Relaxed structures: R-3m PtCoO2(0001) on P63/mmc Li3As(0001)

7 cells of PtCoO2(0001) on 3 of Li3As(0001), with [5-4-10] along [1-100]; the film is strained by +1.0% and +1.0% in the plane and −0.2% along its normal. The learned potential PET-MAD placed the film on the substrate, for up to three pairs of terminations. DFT then relaxed up to 6 Å on each side of the interface, with the rest of the substrate held and the rest of the film rigid, and the same atoms of each slab alone.

The interface (18 As, 14 Co, 54 Li, 28 O and 14 Pt atoms), relaxed in r2SCAN+rVV10:
128
Lattice="0 7.5257 0 -6.5174 -3.7628 0 0 0 46.08" pbc="T T F"
Li -6.516 1.254 6.556
Li -2.171 1.254 6.556
Li -4.343 5.017 6.556
As -2.172 -1.255 7.702
As -4.345 2.508 7.702
As 0 2.508 7.702
Li -4.346 -0.001 7.819
Li -2.173 3.762 7.819
Li -0.001 7.525 7.819
Li -4.348 -2.511 9.046
Li -2.176 1.252 9.046
Li -0.003 5.015 9.046
Li -2.176 -1.254 10.308
Li -4.349 2.509 10.308
Li -0.004 2.509 10.308
As -4.345 -2.509 11.587
Li -4.345 0 11.587
Li 0 0 11.587
As -2.172 1.254 11.587
Li -2.172 3.763 11.587
As 0 5.017 11.587
Li -2.172 -1.254 12.871
Li -4.345 2.509 12.871
Li 0 2.509 12.871
Li -4.345 -2.509 14.176
Li -2.172 1.254 14.176
Li 0 5.017 14.176
As -2.172 -1.254 15.461
Li -4.345 0 15.461
Li 0 0 15.461
As -4.345 2.509 15.461
As 0 2.509 15.461
Li -2.172 3.763 15.461
Li -4.345 -2.509 16.745
Li -2.172 1.254 16.745
Li 0 5.017 16.745
Li -2.172 -1.254 18.05
Li -4.345 2.509 18.05
Li 0 2.509 18.05
As -4.345 -2.509 19.335
Li -4.345 0 19.335
Li 0 0 19.335
As -2.172 1.254 19.335
Li -2.172 3.763 19.335
As 0 5.017 19.335
Li -2.172 -1.254 20.619
Li -4.345 2.509 20.619
Li 0 2.509 20.619
Li -4.345 -2.509 21.924
Li -2.172 1.254 21.924
Li 0 5.017 21.924
As -2.172 -1.254 23.209
Li -4.345 0 23.209
Li 0 0 23.209
As -4.345 2.509 23.209
As 0 2.509 23.209
Li -2.172 3.763 23.209
Li -6.5 1.265 24.381
Li -4.364 -2.498 24.572
Li -2.167 1.226 24.628
Li -4.44 2.418 25.656
Li -0.061 2.682 25.657
Li -2.035 6.165 25.66
As -6.485 1.268 26.956
Li -4.363 -0.079 27.462
Li -6.373 3.779 27.467
Li -2.188 3.873 27.494
As -2.133 1.275 27.614
As -4.305 5.034 27.796
Li -4.422 2.21 28.01
Li -0.17 2.771 28.013
Li -1.816 6.354 28.007
Pt -6.478 1.269 29.603
Pt -0.947 0.261 29.736
Pt -3.601 0.74 29.735
Pt -1.857 2.792 29.741
Pt -5.368 -1.373 29.806
Pt -4.742 3.547 29.803
Pt -2.798 5.394 29.804
O -6.474 1.267 31.75
O -0.878 0.184 31.841
O -3.693 0.722 31.841
O -1.82 2.892 31.842
O -5.554 -1.397 31.854
O -4.629 3.394 31.853
O -2.722 5.564 31.854
Co -2.434 -0.345 32.787
Co -5.238 0.198 32.778
Co -0.582 1.807 32.787
Co -3.373 2.335 32.787
Co -6.168 2.871 32.777
Co -1.5 4.492 32.777
Co -4.302 5.029 32.792
O -5.856 -3.041 33.74
O -3.996 -0.88 33.74
O -2.13 1.266 33.74
O -4.928 1.801 33.737
O -0.268 3.422 33.737
O -3.054 3.955 33.74
O -1.194 6.101 33.737
Pt -5.851 -3.034 35.742
Pt -3.989 -0.884 35.742
Pt -2.127 1.266 35.742
Pt -4.92 1.804 35.742
Pt -0.265 3.416 35.742
Pt -3.058 3.954 35.742
Pt -1.196 6.104 35.742
O -5.846 -3.034 37.712
O -3.983 -0.884 37.712
O -2.121 1.266 37.712
O -4.915 1.804 37.712
O -0.259 3.417 37.712
O -3.053 3.954 37.712
O -1.19 6.104 37.712
Co -5.537 -1.422 38.697
Co -0.881 0.191 38.697
Co -3.675 0.728 38.697
Co -6.468 1.266 38.697
Co -1.812 2.878 38.697
Co -4.606 3.416 38.697
Co -2.744 5.566 38.697
O -2.433 -0.348 39.556
O -5.226 0.19 39.556
O -0.571 1.803 39.556
O -3.364 2.34 39.556
O -6.157 2.878 39.556
O -1.502 4.49 39.556
O -4.295 5.028 39.556

The strained slab of R-3m PtCoO2(0001) alone (14 Co, 28 O and 14 Pt atoms), relaxed in r2SCAN+rVV10:
56
Lattice="0 7.5257 0 -6.5174 -3.7628 0 0 0 23.04" pbc="T T F"
Pt -5.551 -1.427 6.649
Pt -0.896 0.186 6.65
Pt -3.689 0.724 6.649
Pt -6.482 1.261 6.649
Pt -1.827 2.874 6.649
Pt -4.62 3.411 6.65
Pt -2.758 5.562 6.649
O -5.546 -1.428 8.684
O -0.891 0.185 8.685
O -3.684 0.722 8.685
O -6.478 1.259 8.685
O -1.822 2.872 8.685
O -4.615 3.41 8.685
O -2.753 5.56 8.684
Co -2.443 -0.354 9.636
Co -5.236 0.184 9.636
Co -0.581 1.798 9.637
Co -3.374 2.335 9.637
Co -6.167 2.872 9.636
Co -1.512 4.485 9.637
Co -4.305 5.023 9.637
O -5.857 -3.041 10.597
O -3.994 -0.89 10.597
O -2.132 1.259 10.597
O -4.926 1.797 10.597
O -0.27 3.41 10.597
O -3.064 3.947 10.597
O -1.201 6.098 10.597
Pt -5.853 -3.039 12.599
Pt -3.991 -0.889 12.599
Pt -2.129 1.261 12.599
Pt -4.922 1.799 12.599
Pt -0.267 3.412 12.599
Pt -3.06 3.949 12.599
Pt -1.198 6.099 12.599
O -5.848 -3.039 14.569
O -3.986 -0.889 14.569
O -2.124 1.262 14.569
O -4.917 1.799 14.569
O -0.262 3.412 14.569
O -3.055 3.95 14.569
O -1.193 6.1 14.569
Co -5.539 -1.427 15.555
Co -0.884 0.186 15.555
Co -3.677 0.724 15.555
Co -6.47 1.261 15.555
Co -1.815 2.874 15.555
Co -4.608 3.412 15.555
Co -2.746 5.562 15.555
O -2.436 -0.352 16.414
O -5.229 0.185 16.414
O -0.573 1.798 16.414
O -3.367 2.336 16.414
O -6.16 2.873 16.414
O -1.504 4.486 16.414
O -4.298 5.023 16.414

The interface (18 As, 14 Co, 54 Li, 28 O and 14 Pt atoms), relaxed in r2SCAN+rVV10:
128
Lattice="0 7.5257 0 -6.5174 -3.7628 0 0 0 48" pbc="T T F"
Li -6.516 1.254 7.257
Li -2.171 1.254 7.257
Li -4.343 5.017 7.257
As -2.172 -1.255 8.403
As -4.345 2.508 8.403
As 0 2.508 8.403
Li -4.346 -0.001 8.52
Li -2.173 3.762 8.52
Li -0.001 7.525 8.52
Li -4.348 -2.511 9.748
Li -2.176 1.252 9.748
Li -0.003 5.015 9.748
Li -2.176 -1.254 11.009
Li -4.349 2.509 11.009
Li -0.004 2.509 11.009
As -4.345 -2.509 12.288
Li -4.345 0 12.288
Li 0 0 12.288
As -2.172 1.254 12.288
Li -2.172 3.763 12.288
As 0 5.017 12.288
Li -2.172 -1.254 13.573
Li -4.345 2.509 13.573
Li 0 2.509 13.573
Li -4.345 -2.509 14.878
Li -2.172 1.254 14.878
Li 0 5.017 14.878
As -2.172 -1.254 16.162
Li -4.345 0 16.162
Li 0 0 16.162
As -4.345 2.509 16.162
As 0 2.509 16.162
Li -2.172 3.763 16.162
Li -4.345 -2.509 17.447
Li -2.172 1.254 17.447
Li 0 5.017 17.447
Li -2.172 -1.254 18.752
Li -4.345 2.509 18.752
Li 0 2.509 18.752
As -4.345 -2.509 20.036
Li -4.345 0 20.036
Li 0 0 20.036
As -2.172 1.254 20.036
Li -2.172 3.763 20.036
As 0 5.017 20.036
Li -2.172 -1.254 21.321
Li -4.345 2.509 21.321
Li 0 2.509 21.321
Li -4.345 -2.509 22.626
Li -2.172 1.254 22.626
Li 0 5.017 22.626
As -2.172 -1.254 23.91
Li -4.345 0 23.91
Li 0 0 23.91
As -4.345 2.509 23.91
As 0 2.509 23.91
Li -2.172 3.763 23.91
Li -4.351 -2.462 25.16
Li -6.461 1.236 25.164
Li -2.199 1.217 25.16
Li -0.169 2.437 26.638
Li -2.017 6.153 26.641
Li -4.322 2.701 26.651
Li -4.327 0 27.108
As -4.361 -2.423 27.689
As -6.441 1.209 27.699
As -2.219 1.211 27.689
Li -6.474 3.747 29.024
Li -2.102 3.708 29.584
Li -2.976 -1.108 29.691
Li -5.86 -0.654 29.688
Li -4.029 1.635 29.694
O -4.591 -1.611 30.904
O -2.775 0.47 30.902
O -5.485 1.002 30.901
O -0.863 2.676 30.858
O -3.637 3.159 30.858
O -6.457 3.718 30.891
O -1.836 5.318 30.858
Co -6.151 -2.198 31.852
Co -1.487 -0.587 31.851
Co -4.284 -0.046 31.916
Co -2.414 2.099 31.855
Co -5.215 2.647 31.85
Co -0.559 4.264 31.855
Co -3.362 4.788 31.856
O -3.032 -1.141 32.828
O -5.859 -0.582 32.828
O -1.177 1.019 32.809
O -3.961 1.587 32.827
O -2.111 3.717 32.806
O -4.916 4.255 32.809
O -0.243 5.875 32.808
Pt -3.038 -1.132 34.805
Pt -5.847 -0.581 34.805
Pt -1.179 1.024 34.798
Pt -3.966 1.576 34.805
Pt -2.11 3.717 34.797
Pt -4.91 4.256 34.798
Pt -0.245 5.871 34.797
O -3.042 -1.121 36.802
O -5.835 -0.584 36.802
O -1.18 1.029 36.802
O -3.973 1.566 36.802
O -2.111 3.717 36.802
O -4.904 4.254 36.802
O -0.249 5.867 36.802
Co -4.594 -1.659 37.752
Co -2.732 0.491 37.752
Co -5.526 1.029 37.752
Co -0.87 2.641 37.752
Co -3.663 3.179 37.752
Co -6.457 3.716 37.752
Co -1.801 5.329 37.752
O -6.146 -2.196 38.679
O -1.49 -0.584 38.679
O -4.284 -0.046 38.679
O -2.421 2.104 38.679
O -5.215 2.642 38.679
O -0.559 4.254 38.679
O -3.353 4.792 38.679
Pt -6.144 -2.176 40.767
Pt -1.488 -0.563 40.767
Pt -4.282 -0.026 40.767
Pt -2.42 2.125 40.767
Pt -5.213 2.662 40.767
Pt -0.557 4.275 40.767
Pt -3.35 4.812 40.767

The strained slab of R-3m PtCoO2(0001) alone (14 Co, 28 O and 14 Pt atoms), relaxed in r2SCAN+rVV10:
56
Lattice="0 7.5257 0 -6.5174 -3.7628 0 0 0 23.04" pbc="T T F"
O -4.593 -1.659 6.606
O -2.73 0.491 6.607
O -5.524 1.029 6.607
O -0.868 2.641 6.607
O -3.661 3.179 6.606
O -6.454 3.716 6.607
O -1.799 5.329 6.606
Co -6.144 -2.197 7.478
Co -1.489 -0.584 7.478
Co -4.282 -0.047 7.478
Co -2.42 2.104 7.478
Co -5.213 2.641 7.478
Co -0.558 4.254 7.478
Co -3.351 4.792 7.478
O -3.041 -1.121 8.468
O -5.834 -0.584 8.467
O -1.179 1.029 8.467
O -3.972 1.566 8.467
O -2.11 3.716 8.468
O -4.903 4.254 8.467
O -0.247 5.867 8.467
Pt -3.041 -1.123 10.447
Pt -5.835 -0.585 10.447
Pt -1.179 1.027 10.447
Pt -3.972 1.565 10.447
Pt -2.11 3.715 10.447
Pt -4.903 4.253 10.447
Pt -0.248 5.865 10.447
O -3.042 -1.124 12.45
O -5.835 -0.586 12.45
O -1.18 1.026 12.45
O -3.973 1.564 12.45
O -2.111 3.714 12.45
O -4.904 4.252 12.45
O -0.249 5.864 12.45
Co -4.595 -1.661 13.4
Co -2.732 0.489 13.4
Co -5.526 1.026 13.4
Co -0.87 2.639 13.4
Co -3.664 3.177 13.4
Co -6.457 3.714 13.4
Co -1.801 5.327 13.4
O -6.146 -2.199 14.326
O -1.49 -0.586 14.326
O -4.284 -0.048 14.326
O -2.422 2.102 14.326
O -5.215 2.639 14.326
O -0.559 4.252 14.326
O -3.353 4.79 14.326
Pt -6.144 -2.178 16.414
Pt -1.489 -0.566 16.414
Pt -4.282 -0.028 16.414
Pt -2.42 2.122 16.414
Pt -5.213 2.66 16.414
Pt -0.558 4.272 16.414
Pt -3.351 4.81 16.414
